Relaxed point defects in Na2FeAlO4 (C2221)

Each is one defect in a periodic cell, named by the atoms that it adds and removes. Nearby atoms may have rearranged, and its site needn't be the most stable one. Unless it was free, the lattice is the bulk crystal's, which may come from another functional.

One O vacancy (Al8Fe8Na16O31), relaxed in r2SCAN+U:
63
Lattice="0 7.6739 -7.1433 0 7.6739 7.1433 7.7075 0 7.1433" pbc="T T T"
Na 1.533 7.7 -3.606
O 5.082 7.391 -2.018
O 1.44 11.086 -2.004
Al 0.032 2.447 -1.75
Na 0.249 5.465 -1.815
Al 3.777 6.211 -1.778
Na 0.116 13.072 -1.759
Na 3.629 9.223 -1.747
O 2.271 7.106 -1.545
O 0.279 1.483 -0.297
O 4.121 5.261 -0.335
O 0.172 9.103 -0.307
Na 6.127 7.706 -0.034
Fe 1.466 7.751 0.047
Na 2.307 11.529 0.047
Na 2.328 3.779 0.059
O 4.183 10.107 0.317
O 0.258 13.929 0.359
O 2.513 8.066 1.578
Na 3.865 6.15 1.785
Al 3.894 9.142 1.773
O 5.286 8.077 2.016
O 1.353 4.26 2.06
O 1.346 11.876 2.065
O 3.569 2.415 3.233
O 3.64 10.114 3.214
O 7.412 6.257 3.258
Fe 2.428 11.515 3.55
Fe 2.395 3.849 3.581
Na 5.429 3.868 3.627
Na 1.526 7.732 3.564
Fe 6.237 7.706 3.582
Na 5.445 11.559 3.6
O 3.562 5.294 3.903
O 7.416 9.154 3.91
O 3.6 12.953 3.883
O 5.155 7.388 5.078
O 1.486 11.096 5.122
Al 3.815 6.268 5.345
Na 3.728 9.271 5.337
Al 7.705 10.076 5.383
O 6.441 3.621 5.647
O 2.399 7.303 5.605
O 6.381 11.224 5.625
O 4.108 5.315 6.795
Fe 5.327 3.907 7.118
Na 5.995 7.875 7.104
Fe 5.33 11.527 7.142
Fe 1.438 7.692 7.168
O 4.188 10.038 7.465
O 6.303 4.337 8.671
O 2.5 8.039 8.667
O 6.294 11.901 8.702
Na 7.611 2.343 8.934
Na 3.927 6.135 8.935
Al 3.87 9.124 8.94
Al 7.701 5.37 8.984
Na 7.644 9.965 8.957
Al 7.682 12.97 8.952
O 5.253 8.061 9.217
O 7.398 6.288 10.45
Fe 6.194 7.721 10.796
O 7.38 9.162 11.107
